Relaxed point defects in In4S3Se (P3m1)

Each is one defect in a periodic cell, named by the atoms that it adds and removes. Nearby atoms may have rearranged, and its site needn't be the most stable one. Unless it was free, the lattice is the bulk crystal's, which may come from another functional.

In in place of one S atom (In29S20Se7, charge +1), relaxed in r2SCAN+rVV10:
56
Lattice="7.8122 6.7656 0 -1.9531 10.1484 0 0 0 16.4589" pbc="T T T"
S 4.093 4.409 1.429
S 2.197 7.772 1.428
S 0.208 11.142 1.369
S 4.148 11.145 1.418
S 6.031 14.548 1.422
S 0.203 4.409 1.502
S 6.056 7.749 1.503
In 0.251 2.104 2.499
In 2.175 5.546 2.626
In 6.038 5.475 2.633
In 0.204 8.872 2.579
In 4.103 8.926 2.625
In 2.168 12.285 2.554
In 6.036 12.32 2.612
In -0.011 2.212 5.324
In 2.045 11.884 5.326
In 6.009 5.403 5.435
In 2.176 5.481 5.411
In 4.108 8.931 5.426
In 0.481 9.216 5.357
In 6.093 12.472 5.402
S 4.024 4.109 6.48
S 0.156 4.425 6.545
S 4.182 11.221 6.524
S 6.228 14.771 6.499
S 2.196 7.742 6.555
S 5.997 7.701 6.567
In 1.599 1.405 7.741
S 5.641 5.733 9.51
S 1.743 5.768 9.516
S 3.76 9.128 9.502
S 5.68 12.537 9.505
S -0.192 9.301 9.6
S 1.623 12.427 9.621
S -0.139 2.33 9.79
In 3.682 4.634 10.674
In -0.193 4.706 10.747
In 1.801 8.035 10.657
In 3.753 11.365 10.665
In 5.646 14.783 10.668
In 5.615 7.943 10.759
In -0.179 11.374 11.128
In -0.151 4.617 13.529
In 3.749 4.591 13.479
In 1.782 7.994 13.469
In 5.677 7.98 13.546
In 3.737 11.373 13.473
In 5.7 14.769 13.473
In -0.163 11.365 13.88
Se 1.816 5.743 14.811
Se 5.695 5.712 14.823
Se 3.706 9.131 14.816
Se 5.679 12.511 14.795
Se -0.254 2.403 14.931
Se -0.166 9.001 14.913
Se 1.878 12.549 14.912

In in place of one S atom (In29S20Se7, charge +3), relaxed in r2SCAN+rVV10:
56
Lattice="7.8122 6.7656 0 -1.9531 10.1484 0 0 0 16.4589" pbc="T T T"
In -0.006 11.223 0.247
S 0.033 4.459 1.428
S 3.907 4.466 1.445
S 1.931 7.924 1.437
S 5.9 7.885 1.44
S 3.877 11.323 1.435
S 5.934 14.712 1.425
In 1.967 5.629 2.601
In 5.887 5.629 2.598
In 3.906 9.04 2.578
In 5.894 12.421 2.563
In -0.132 2.321 2.75
In 0.028 8.877 2.772
In 2.111 12.494 2.782
In 1.967 5.645 5.399
In 5.867 5.628 5.398
In 3.922 9.02 5.378
In 5.882 12.415 5.378
In 0.02 2.256 5.575
In 0.013 9.027 5.593
In 1.955 12.401 5.601
S 0.015 4.548 6.563
S 3.913 4.543 6.58
S 2.004 7.885 6.571
S 5.848 7.876 6.556
S 3.963 11.261 6.552
S 5.845 14.639 6.575
S 0.007 11.276 6.681
S -0.08 2.288 9.556
S 1.932 5.635 9.649
S 5.84 5.636 9.647
S -0.015 8.95 9.564
S 3.893 9.012 9.633
S 1.995 12.436 9.559
S 5.848 12.398 9.643
In -0.019 11.276 10.49
In -0.014 4.501 10.778
In 3.888 4.505 10.776
In 1.943 7.895 10.773
In 5.849 7.89 10.775
In 3.894 11.269 10.76
In 5.845 14.654 10.768
In -0.015 11.271 13.247
In 3.841 4.548 13.582
In 0.001 4.579 13.583
In 5.838 7.811 13.585
In 2.024 7.901 13.58
In 3.95 11.216 13.567
In 5.766 14.621 13.569
Se 0.078 2.202 14.84
Se -0.023 9.106 14.819
Se 1.85 12.324 14.832
Se 5.836 12.396 14.949
Se 5.813 5.59 14.96
Se 1.925 5.67 14.962
Se 3.943 9.011 14.96

In in place of one S atom (In29S20Se7, charge -1), relaxed in r2SCAN+rVV10:
56
Lattice="7.8122 6.7656 0 -1.9531 10.1484 0 0 0 16.4589" pbc="T T T"
In -0.159 11.155 0.465
S 0.023 4.728 1.533
S 2.245 7.823 1.531
S 3.979 4.339 1.649
S 6.072 7.92 1.581
S 6.074 14.854 1.629
S 3.933 11.384 1.654
In 0.38 2.422 2.607
In 2.074 5.625 2.709
In 5.933 5.651 2.69
In 4.13 9.079 2.677
In 0.451 9.236 2.66
In 5.925 12.573 2.73
In 1.717 12.147 2.844
In 0.013 2.289 5.428
In 1.996 5.646 5.502
In 5.893 5.634 5.488
In 0.064 9.011 5.459
In 3.982 9.017 5.473
In 5.912 12.429 5.511
In 1.979 12.387 5.607
S 0.052 4.543 6.675
S 3.949 4.538 6.688
S 2.039 7.9 6.656
S 5.907 7.877 6.655
S -0.02 11.254 6.685
S 3.996 11.252 6.678
S 5.899 14.682 6.66
S -0.099 2.261 9.537
S 1.891 5.609 9.526
S 5.774 5.622 9.514
S -0.066 8.965 9.529
S 3.836 9.037 9.537
S 1.917 12.4 9.547
S 5.765 12.38 9.545
In -0.069 11.255 10.563
In -0.071 4.521 10.678
In 3.84 4.508 10.7
In 1.91 7.862 10.664
In 5.773 7.868 10.661
In 3.843 11.259 10.73
In 5.767 14.642 10.664
In -0.091 11.236 13.332
In 5.733 7.83 13.448
In 5.735 14.592 13.449
In -0.106 4.534 13.466
In 3.809 4.496 13.5
In 1.903 7.826 13.45
In 3.834 11.223 13.53
Se -0.094 2.221 14.708
Se -0.093 8.981 14.708
Se 1.853 5.603 14.844
Se 5.77 5.596 14.836
Se 3.819 8.963 14.843
Se 1.8 12.341 14.813
Se 5.76 12.385 14.865

In in place of one S atom (In29S20Se7, charge -3), loosely relaxed in r2SCAN+rVV10:
56
Lattice="7.8122 6.7656 0 -1.9531 10.1484 0 0 0 16.4589" pbc="T T T"
S 3.947 4.486 1.41
S 3.997 11.307 1.382
S 6.003 14.639 1.378
S 0.066 4.462 1.498
S 5.92 7.85 1.497
S 2.06 7.86 1.474
S 0.075 11.264 1.515
In 0.026 2.202 2.63
In 2.041 5.606 2.618
In 0.094 8.973 2.611
In 2.068 12.411 2.592
In 5.917 12.422 2.586
In 5.959 5.527 2.66
In 3.983 9.075 2.678
In 0.147 2.308 5.417
In 2.09 5.652 5.409
In 0.055 8.998 5.405
In 2.166 12.367 5.377
In 5.904 12.469 5.381
In 5.757 5.974 5.471
In 4.206 8.714 5.49
S 0.1 4.604 6.514
S 4.065 11.158 6.491
S 0.175 11.283 6.494
S 5.818 14.741 6.474
S 3.994 4.458 6.556
S 2.01 7.888 6.553
S 6.36 8.144 7.088
In -0.093 2.288 9.092
S -0.057 8.791 9.635
S 1.979 12.371 9.622
S 5.673 12.569 9.64
S 5.689 5.612 9.691
S 2.006 5.756 9.651
S 3.705 9.063 9.667
In -0.101 4.583 10.537
In -0.105 11.175 10.527
In 3.804 4.441 10.805
In 5.789 7.969 10.769
In 3.866 11.274 10.81
In 5.713 14.747 10.84
In 1.902 7.897 10.919
In -0.104 4.531 13.365
In -0.089 11.221 13.365
In 5.602 7.81 13.545
In 3.802 4.486 13.59
In 3.798 11.247 13.597
In 5.732 14.673 13.622
In 1.848 7.9 13.685
Se -0.12 2.24 14.697
Se 1.808 5.58 14.898
Se -0.14 9.061 14.935
Se 1.792 12.354 14.875
Se 5.792 12.37 14.871
Se 5.72 5.588 14.999
Se 3.776 9.049 15.031

In in place of one S atom (In29S20Se7, charge +2, atomic moments summing to 0.6 μB), relaxed in r2SCAN+rVV10:
56
Lattice="7.8122 6.7656 0 -1.9531 10.1484 0 0 0 16.4589" pbc="T T T"
S 0.176 11.168 1.346
S 0.187 4.427 1.497
S 4.079 4.437 1.457
S 2.187 7.784 1.454
S 6.036 7.763 1.497
S 4.138 11.15 1.456
S 6.009 14.539 1.454
In 0.211 2.132 2.5
In 0.187 8.912 2.482
In 2.136 12.29 2.468
In 2.142 5.551 2.649
In 6.032 5.508 2.657
In 4.102 8.922 2.658
In 6.04 12.314 2.654
In 0.033 2.201 5.326
In 0.359 9.058 5.295
In 2.096 12.083 5.278
In 2.145 5.508 5.439
In 6.022 5.454 5.454
In 4.095 8.936 5.458
In 6.072 12.407 5.453
S 4.037 4.206 6.52
S 6.19 14.716 6.537
S 0.168 4.393 6.588
S 6.028 7.737 6.591
S 2.141 7.79 6.574
S 4.099 11.227 6.554
In -0.272 11.495 7.79
S 5.649 5.712 9.492
S 1.766 5.765 9.498
S 3.786 9.117 9.49
S 5.697 12.519 9.495
S -0.176 9.296 9.606
S 1.634 12.409 9.627
S -0.074 2.299 9.728
In 3.691 4.631 10.678
In -0.165 4.686 10.714
In 5.658 7.927 10.719
In 1.828 8.024 10.651
In 3.778 11.347 10.665
In 5.648 14.766 10.664
In -0.162 11.36 11.154
In -0.153 4.603 13.503
In 3.749 4.593 13.479
In 1.783 7.989 13.458
In 5.694 7.983 13.513
In 3.738 11.364 13.471
In 5.703 14.759 13.467
In -0.16 11.359 13.903
Se 1.804 5.737 14.795
Se 5.702 5.72 14.801
Se 3.717 9.115 14.798
Se 5.685 12.5 14.781
Se -0.256 2.403 14.925
Se -0.161 8.987 14.909
Se 1.888 12.548 14.91

In in place of one S atom (In29S20Se7, charge -2, atomic moments summing to 0.6 μB), loosely relaxed in r2SCAN+rVV10:
56
Lattice="7.8122 6.7656 0 -1.9531 10.1484 0 0 0 16.4589" pbc="T T T"
In -0.034 11.231 0.6
S 0.035 4.698 1.549
S 2.154 7.801 1.549
S 4.02 4.458 1.618
S 5.965 7.934 1.567
S 3.998 11.31 1.604
S 5.954 14.7 1.595
In 0.297 2.34 2.562
In 0.252 9.191 2.572
In 2.067 5.605 2.722
In 5.947 5.679 2.693
In 4.029 9.045 2.69
In 1.787 12.215 2.69
In 5.908 12.48 2.755
In 0.028 2.291 5.393
In 0.064 8.999 5.396
In 2.017 5.642 5.514
In 5.909 5.642 5.489
In 3.987 9.017 5.484
In 2.032 12.398 5.484
In 5.919 12.408 5.532
S 0.026 11.264 6.598
S 0.074 4.529 6.683
S 3.971 4.522 6.68
S 2.033 7.904 6.652
S 5.928 7.887 6.658
S 3.991 11.245 6.692
S 5.913 14.677 6.657
S 1.88 5.616 9.514
S 5.799 5.627 9.505
S -0.058 8.995 9.547
S 3.842 9.035 9.529
S -0.079 2.248 9.558
S 1.906 12.399 9.561
S 5.77 12.398 9.555
In -0.058 11.263 10.636
In -0.071 4.519 10.686
In 3.847 4.529 10.684
In 1.916 7.865 10.67
In 5.774 7.865 10.674
In 3.848 11.258 10.73
In 5.783 14.656 10.69
In -0.086 11.25 13.417
In -0.107 4.503 13.478
In 3.844 4.471 13.481
In 1.871 7.845 13.46
In 5.742 7.873 13.461
In 3.816 11.274 13.53
In 5.778 14.623 13.484
Se -0.089 2.222 14.783
Se 1.873 5.6 14.811
Se 5.774 5.62 14.821
Se -0.081 9.007 14.802
Se 3.805 8.988 14.826
Se 1.802 12.359 14.877
Se 5.775 12.392 14.864

Se in place of one In atom (In27S21Se8, charge +1), relaxed in r2SCAN+rVV10:
56
Lattice="7.8122 6.7656 0 -1.9531 10.1484 0 0 0 16.4589" pbc="T T T"
S 0.051 4.468 1.528
S 3.95 4.507 1.525
S 1.983 7.89 1.532
S 5.917 7.89 1.516
S 0.028 11.245 1.525
S 3.966 11.25 1.531
S 5.927 14.643 1.517
In 1.992 12.384 2.621
In 0.048 2.227 2.69
In 1.993 5.627 2.675
In 5.914 5.627 2.655
In 0.039 9.011 2.694
In 3.952 9 2.677
In 5.914 12.384 2.676
In 2.067 12.431 5.43
In -0.037 2.283 5.486
In 1.997 5.614 5.47
In 5.907 5.63 5.455
In 0.032 8.912 5.489
In 3.935 8.994 5.474
In 5.901 12.389 5.482
S 3.957 4.502 6.616
S 5.888 7.865 6.646
S 0.047 11.263 6.604
S 3.949 11.252 6.621
S 0.047 4.508 6.653
S 2 7.863 6.65
S 5.88 14.636 6.654
In 0.016 11.303 9.249
S -0.147 2.336 9.629
S 1.974 5.647 9.575
S 3.894 9.074 9.572
S 5.784 12.412 9.617
S 2.096 12.514 9.575
S 5.773 5.631 9.658
S -0.072 8.893 9.666
In -0.011 4.632 10.715
In 2.013 7.903 10.719
In 5.775 7.86 10.804
In 3.825 4.535 10.924
In 3.905 11.243 10.883
In 5.709 14.626 10.851
Se -0.739 10.896 12.882
In -0.007 4.609 13.483
In 2.01 7.913 13.491
In 5.699 7.874 13.583
In 5.716 14.548 13.634
In 3.8 4.399 13.739
In 3.728 11.34 13.686
Se 0.172 2.12 14.53
Se -0.075 9.306 14.519
Se 1.842 5.739 14.934
Se 5.796 5.657 14.952
Se 3.826 9.038 14.974
Se 5.857 12.301 14.964
Se 1.823 12.359 15.016

Se in place of one In atom (In27S21Se8, charge +3), loosely relaxed in r2SCAN+rVV10:
56
Lattice="7.8122 6.7656 0 -1.9531 10.1484 0 0 0 16.4589" pbc="T T T"
S 0.002 4.468 1.464
S 3.926 4.466 1.463
S 1.957 7.876 1.463
S 5.88 7.877 1.455
S 0.017 11.251 1.529
S 3.914 11.268 1.471
S 5.897 14.633 1.459
In -0.004 2.232 2.642
In 1.961 5.608 2.609
In 5.881 5.614 2.606
In 3.918 9.001 2.616
In 5.873 12.38 2.636
In 0.014 8.983 2.65
In 1.975 12.384 2.656
In -0.095 2.302 5.427
In 1.976 5.607 5.41
In 5.876 5.626 5.407
In 0.007 8.871 5.437
In 3.902 8.988 5.416
In 2.07 12.44 5.443
In 5.871 12.38 5.444
S 0.007 11.253 6.51
S 0.029 4.515 6.606
S 3.928 4.516 6.595
S 1.981 7.85 6.602
S 5.854 7.862 6.593
S 3.938 11.228 6.606
S 5.844 14.63 6.607
In -0.036 11.279 9.078
S -0.171 2.349 9.535
S -0.039 8.867 9.542
S 2.054 12.498 9.51
S 5.799 5.625 9.639
S 1.904 5.684 9.647
S 3.884 9.009 9.647
S 5.821 12.418 9.696
In -0.01 4.535 10.782
In 3.818 4.52 10.764
In 1.939 7.942 10.799
In 5.845 7.856 10.767
In 3.862 11.255 10.757
In 5.795 14.69 10.786
In -0.032 4.531 13.576
In 3.778 4.538 13.566
In 5.826 7.805 13.565
In 1.987 7.933 13.602
In 3.882 11.256 13.551
In 5.788 14.673 13.582
Se -0.034 11.261 13.841
Se 5.805 12.41 14.94
Se 0.063 2.156 14.996
Se 5.758 5.566 14.954
Se 1.863 5.689 14.971
Se 3.956 9.046 14.954
Se -0.032 9.183 15.036
Se 1.752 12.316 15.013

Se in place of one In atom (In27S21Se8, charge -1), relaxed in r2SCAN+rVV10:
56
Lattice="7.8122 6.7656 0 -1.9531 10.1484 0 0 0 16.4589" pbc="T T T"
S 0.041 4.527 1.521
S 3.926 4.514 1.5
S 1.959 7.902 1.516
S 5.86 7.862 1.513
S 0.03 11.234 1.504
S 3.951 11.259 1.487
S 5.9 14.675 1.508
In 0.018 2.241 2.605
In 1.985 12.389 2.609
In 5.884 12.41 2.64
In 1.987 5.647 2.668
In 5.875 5.619 2.662
In 0.02 9.013 2.708
In 3.924 9.017 2.652
In 0.018 2.238 5.415
In 3.945 8.997 5.447
In 1.999 12.386 5.419
In 5.883 12.37 5.436
In 1.986 5.606 5.457
In 5.875 5.608 5.453
In 0.026 8.975 5.499
S 0.027 4.481 6.59
S 3.935 4.476 6.607
S 2.01 7.858 6.61
S 5.901 7.867 6.594
S 0.034 11.267 6.583
S 3.935 11.252 6.593
S 5.865 14.614 6.604
S -0.004 8.725 9.341
S -0.044 2.236 9.582
S 1.954 5.485 9.623
S 3.939 9.007 9.608
S 2.081 12.383 9.559
S 5.826 5.614 9.682
S 5.883 12.28 9.674
In 0.076 11.057 10.148
In 1.989 7.792 10.627
In 5.86 14.588 10.747
In 0.026 4.423 10.913
In 3.898 4.433 10.884
In 5.873 7.865 10.886
In 3.934 11.212 10.898
Se -0.72 11.05 12.598
In 1.92 8.001 13.382
In 5.792 14.707 13.52
In -0.05 4.403 13.729
In 3.801 4.458 13.686
In 5.88 8.044 13.684
In 3.741 11.437 13.702
Se -0.056 9.556 14.328
Se 5.803 5.703 14.854
Se 1.848 5.832 14.852
Se 3.745 9.085 14.866
Se 5.833 12.522 14.917
Se 1.799 12.441 15
Se -0.203 2.359 15.227

Se in place of one In atom (In27S21Se8, charge -3), loosely relaxed in r2SCAN+rVV10:
56
Lattice="7.8122 6.7656 0 -1.9531 10.1484 0 0 0 16.4589" pbc="T T T"
S 0.02 4.693 1.234
S 5.748 7.827 1.295
S 0.06 11.262 1.382
S 5.851 14.742 1.525
S 3.901 4.514 1.617
S 1.942 7.911 1.6
S 3.946 11.275 1.571
In -0.062 2.339 2.197
In 3.974 8.987 2.739
In 1.929 12.371 2.735
In 5.942 12.449 2.675
In 1.867 5.607 2.766
In 5.866 5.727 2.752
In -0.017 9.097 2.764
Se -0.276 2.676 4.608
In 6.161 12.093 5.43
In 4.145 8.887 5.527
In 1.898 12.234 5.527
In 1.857 5.482 5.578
In 5.907 5.727 5.564
In 0.002 9.088 5.578
S 3.94 4.393 6.515
S 2.007 7.863 6.486
S 4.043 11.223 6.489
S 5.868 14.562 6.488
S 0.189 11.149 6.857
S 5.634 7.659 7.008
S 0.07 4.862 7.11
S -0.012 2.251 9.531
S 5.877 5.585 9.599
S 2.024 5.658 9.615
S -0.026 8.974 9.572
S 3.863 9.07 9.571
S 1.949 12.421 9.583
S 5.795 12.405 9.596
In 0.003 4.526 10.615
In 5.831 7.889 10.621
In -0.013 11.257 10.648
In 1.951 7.913 10.726
In 3.937 4.498 10.771
In 3.867 11.29 10.763
In 5.861 14.632 10.765
In -0.013 4.536 13.433
In 5.823 7.882 13.438
In 3.91 4.501 13.545
In 1.939 7.905 13.513
In 0.007 11.264 13.462
In 3.875 11.283 13.542
In 5.855 14.656 13.544
Se -0.023 2.26 14.753
Se 1.928 5.637 14.827
Se 3.899 9.011 14.844
Se 5.852 12.389 14.849
Se 5.851 5.659 14.854
Se -0.007 9.036 14.861
Se 1.914 12.396 14.88

Se in place of one In atom (In27S21Se8, charge +2, atomic moments summing to 0.6 μB), relaxed in r2SCAN+rVV10:
56
Lattice="7.8122 6.7656 0 -1.9531 10.1484 0 0 0 16.4589" pbc="T T T"
S 0.025 4.463 1.491
S 3.938 4.476 1.49
S 1.968 7.874 1.49
S 5.896 7.877 1.486
S 0.032 11.246 1.53
S 3.936 11.252 1.494
S 5.911 14.63 1.489
In 1.978 5.61 2.635
In 5.896 5.611 2.628
In 3.93 8.993 2.639
In 0.025 2.222 2.659
In 0.029 8.992 2.666
In 1.989 12.379 2.65
In 5.89 12.373 2.651
In -0.068 2.292 5.448
In 1.989 5.605 5.433
In 5.888 5.627 5.425
In 3.919 8.994 5.437
In 2.073 12.434 5.445
In 0.02 8.886 5.458
In 5.887 12.377 5.457
S 0.025 11.256 6.55
S 0.041 4.509 6.624
S 3.944 4.508 6.609
S 1.995 7.853 6.616
S 5.87 7.862 6.611
S 3.947 11.238 6.62
S 5.858 14.627 6.619
In -0.021 11.289 9.15
S -0.172 2.347 9.539
S -0.058 8.869 9.544
S 5.798 5.631 9.646
S 1.933 5.669 9.617
S 3.889 9.031 9.621
S 2.06 12.5 9.569
S 5.815 12.419 9.669
In 3.83 4.545 10.838
In -0.003 4.558 10.755
In 1.95 7.934 10.755
In 5.829 7.863 10.787
In 3.893 11.246 10.817
In 5.777 14.674 10.813
In -0.011 4.542 13.541
In 1.954 7.942 13.546
Se -0.383 11.101 13.464
In 3.813 4.499 13.638
In 5.751 7.852 13.577
In 3.816 11.305 13.607
In 5.76 14.622 13.602
Se 0.056 2.142 14.863
Se 1.858 5.719 14.939
Se 3.862 9.044 14.947
Se -0.085 9.213 14.867
Se 5.836 12.358 14.936
Se 5.792 5.627 14.954
Se 1.856 12.394 14.967

Se in place of one In atom (In27S21Se8, charge -2, atomic moments summing to 0.6 μB), loosely relaxed in r2SCAN+rVV10:
56
Lattice="7.8122 6.7656 0 -1.9531 10.1484 0 0 0 16.4589" pbc="T T T"
S 5.751 7.803 1.317
S 0.025 4.575 1.372
S 3.905 4.47 1.543
S 1.929 7.873 1.54
S 0.057 11.238 1.462
S 5.888 14.679 1.51
S 3.943 11.271 1.558
In -0.074 2.228 2.339
In 1.935 5.602 2.725
In 5.866 5.646 2.667
In 3.929 8.975 2.681
In 1.957 12.373 2.748
In 5.925 12.412 2.699
In 0.003 9.031 2.763
Se -0.466 2.553 4.799
In 1.922 5.581 5.54
In 5.893 5.66 5.458
In 4.031 8.966 5.46
In 1.92 12.304 5.548
In 6.071 12.29 5.479
In 0.026 9.112 5.574
S 4.028 11.253 6.526
S 3.957 4.468 6.564
S 2.015 7.888 6.558
S 5.865 14.648 6.552
S 5.814 7.786 6.695
S 0.17 11.201 6.802
S 0.091 4.795 6.93
S -0.024 2.255 9.56
S 1.988 5.649 9.609
S 5.858 5.635 9.588
S -0.013 8.995 9.573
S 3.892 9.036 9.576
S 1.957 12.421 9.579
S 5.827 12.408 9.587
In -0.001 4.517 10.678
In 1.953 7.906 10.728
In 5.845 7.899 10.711
In -0.009 11.272 10.665
In 3.889 11.282 10.734
In 5.855 14.654 10.733
In 3.925 4.509 10.75
In -0.013 4.519 13.481
In 3.903 4.499 13.53
In 1.939 7.902 13.516
In 5.833 7.885 13.508
In -0.003 11.266 13.471
In 3.885 11.276 13.52
In 5.851 14.653 13.519
Se -0.008 2.254 14.809
Se 1.935 5.637 14.837
Se -0.018 9.029 14.85
Se 5.844 12.395 14.847
Se 5.85 5.632 14.856
Se 3.887 9.023 14.858
Se 1.922 12.39 14.858

Se in place of one S atom (In28S20Se8, charge -2), relaxed in r2SCAN+rVV10:
56
Lattice="7.8122 6.7656 0 -1.9531 10.1484 0 0 0 16.4589" pbc="T T T"
Se -0.337 11.088 1.054
S 4.103 11.104 1.31
S 0.016 4.47 1.532
S 5.746 7.74 1.521
S 1.934 7.758 1.542
S 5.763 14.525 1.548
S 3.871 4.223 1.589
In -0.092 2.157 2.583
In -0.053 8.977 2.582
In 2.015 5.471 2.702
In 5.733 5.464 2.709
In 3.848 8.987 2.652
In 1.901 11.797 2.661
In 5.807 12.286 2.681
In 0.091 2.292 5.386
In 3.948 9.09 5.448
In 0.036 9.172 5.363
In 2.286 12.768 5.389
In 2.031 5.691 5.502
In 5.796 5.656 5.5
In 5.826 12.422 5.474
S 1.936 7.997 6.547
S 0.159 11.42 6.462
S 5.89 14.723 6.547
S 0.037 4.546 6.561
S 5.958 7.962 6.572
S 4 11.234 6.729
S 3.894 4.855 6.928
S -0.02 2.279 9.575
S 1.903 5.665 9.58
S 5.861 5.667 9.587
S 3.89 9.032 9.571
S -0.012 9.059 9.571
S 1.932 12.425 9.576
S 5.829 12.438 9.564
In -0.041 4.538 10.713
In 3.885 4.543 10.691
In 1.935 7.916 10.714
In 5.846 7.918 10.727
In -0.018 11.307 10.727
In 3.891 11.291 10.711
In 5.858 14.687 10.721
In 3.887 4.529 13.496
In -0.041 4.552 13.494
In 1.939 7.883 13.497
In 5.825 7.896 13.518
In -0.031 11.295 13.524
In 3.889 11.286 13.514
In 5.822 14.668 13.507
Se -0.047 2.299 14.817
Se 1.926 5.637 14.84
Se -0.02 9.009 14.812
Se 3.869 9.027 14.842
Se 1.93 12.424 14.837
Se 5.825 5.645 14.858
Se 5.827 12.427 14.852

S in place of one In atom (In27S22Se7, charge +1), relaxed in r2SCAN+rVV10:
56
Lattice="7.8122 6.7656 0 -1.9531 10.1484 0 0 0 16.4589" pbc="T T T"
S 0.047 4.464 1.533
S 3.946 4.506 1.532
S 1.975 7.89 1.54
S 5.912 7.889 1.528
S 0.027 11.243 1.542
S 3.96 11.249 1.532
S 5.92 14.638 1.527
In 1.992 12.384 2.634
In 0.042 2.225 2.704
In 1.988 5.624 2.681
In 5.909 5.624 2.666
In 0.031 9.007 2.707
In 3.945 9 2.683
In 5.909 12.378 2.681
In 2.061 12.433 5.443
In -0.038 2.283 5.498
In 1.994 5.617 5.475
In 5.895 5.629 5.462
In 0.029 8.92 5.502
In 3.931 8.995 5.478
In 5.896 12.388 5.485
S 3.948 4.504 6.629
S 0.043 11.268 6.617
S 3.945 11.252 6.629
S 0.044 4.514 6.657
S 1.999 7.864 6.657
S 5.882 7.864 6.652
S 5.872 14.637 6.653
In 0.013 11.307 9.277
S -0.151 2.354 9.58
S 1.99 5.661 9.593
S -0.062 8.884 9.602
S 3.911 9.082 9.597
S 2.091 12.524 9.593
S 5.798 5.641 9.665
S 5.801 12.429 9.65
In 0.01 4.617 10.722
In 2.002 7.926 10.72
In 5.808 7.877 10.806
In 3.85 4.553 10.931
In 3.91 11.263 10.894
In 5.752 14.66 10.86
S -0.751 10.895 13.083
In 0.036 4.583 13.49
In 2.01 7.965 13.491
In 5.742 7.884 13.587
In 5.762 14.577 13.646
In 3.822 4.424 13.743
In 3.752 11.363 13.691
Se 0.213 2.092 14.582
Se -0.067 9.366 14.568
Se 1.858 5.775 14.926
Se 5.822 5.668 14.958
Se 3.855 9.052 14.965
Se 5.898 12.311 14.955
Se 1.845 12.38 15.018

S in place of one In atom (In27S22Se7, charge +3), relaxed in r2SCAN+rVV10:
56
Lattice="7.8122 6.7656 0 -1.9531 10.1484 0 0 0 16.4589" pbc="T T T"
S 5.951 7.892 1.446
S 5.984 14.643 1.446
S 0.077 4.478 1.457
S 4 4.469 1.456
S 2.034 7.884 1.459
S 0.092 11.258 1.539
S 3.985 11.276 1.472
In 0.069 2.244 2.637
In 2.039 5.616 2.604
In 5.962 5.622 2.586
In 3.99 9.011 2.616
In 5.949 12.391 2.628
In 0.096 8.988 2.654
In 2.052 12.393 2.664
In -0.025 2.309 5.419
In 2.051 5.614 5.405
In 5.951 5.634 5.39
In 0.077 8.876 5.44
In 3.974 8.998 5.417
In 5.948 12.388 5.438
In 2.14 12.446 5.453
S 0.065 11.26 6.507
S 0.103 4.521 6.6
S 4.005 4.53 6.59
S 2.053 7.856 6.601
S 5.926 7.865 6.587
S 4.015 11.238 6.607
S 5.909 14.636 6.602
In -0.069 11.298 9.078
S -0.213 2.369 9.505
S -0.078 8.884 9.526
S 2.02 12.523 9.491
S 5.754 5.641 9.637
S 1.855 5.704 9.659
S 3.836 9.028 9.655
S 5.786 12.438 9.702
In 3.816 11.281 10.75
In -0.052 4.536 10.788
In 3.772 4.536 10.761
In 5.813 7.878 10.753
In 1.886 7.966 10.809
In 5.759 14.714 10.779
In 3.819 11.27 13.544
In -0.082 4.523 13.585
In 3.704 4.548 13.561
In 5.793 7.805 13.551
In 1.942 7.963 13.613
In 5.743 14.7 13.575
S -0.076 11.267 13.967
Se 5.695 5.568 14.947
Se 3.935 9.062 14.95
Se 5.751 12.429 14.93
Se 0.072 2.118 14.992
Se 1.803 5.713 14.978
Se -0.086 9.26 15.035
Se 1.645 12.301 15.001

S in place of one In atom (In27S22Se7, charge -1), loosely relaxed in r2SCAN+rVV10:
56
Lattice="7.8122 6.7656 0 -1.9531 10.1484 0 0 0 16.4589" pbc="T T T"
S 0.054 4.462 1.508
S 3.949 4.524 1.517
S 2.011 7.879 1.483
S 5.93 7.888 1.517
S 3.966 11.219 1.506
S 0.016 11.268 1.488
S 5.898 14.623 1.484
In 5.918 5.622 2.649
In 0.039 9.002 2.602
In 1.996 12.381 2.592
In 5.906 12.368 2.637
In 0.051 2.233 2.707
In 1.989 5.637 2.653
In 3.955 8.983 2.668
In 1.971 5.625 5.446
In 5.877 5.598 5.443
In 0.018 8.982 5.412
In 1.98 12.38 5.404
In 5.878 12.382 5.435
In 0.009 2.239 5.498
In 3.913 8.994 5.46
S 0.021 4.511 6.608
S 3.92 4.475 6.583
S 5.862 7.846 6.604
S 1.961 7.872 6.608
S 0.038 11.238 6.589
S 3.925 11.261 6.587
S 5.887 14.632 6.589
S -0.275 2.367 9.376
S 5.77 5.547 9.587
S -0.136 8.924 9.647
S 3.721 9.065 9.607
S 1.904 12.447 9.607
S 1.909 5.635 9.669
S 5.689 12.417 9.663
In -0.233 11.311 10.231
In 5.702 7.852 10.581
In -0.108 4.53 10.748
In 3.823 4.5 10.933
In 1.871 7.88 10.887
In 3.778 11.269 10.902
In 5.711 14.627 10.929
S 1.956 2.01 12.548
In 5.893 7.798 13.337
In -0.023 4.538 13.522
In 3.957 4.379 13.74
In 1.925 7.937 13.685
In 3.762 11.337 13.72
In 5.997 14.709 13.736
Se 0.456 1.994 14.199
Se 4.079 8.963 14.833
Se 1.934 5.598 14.894
Se 5.918 5.738 14.924
Se 0.075 9.194 14.881
Se 5.887 12.356 14.934
Se 2.087 12.471 15.246
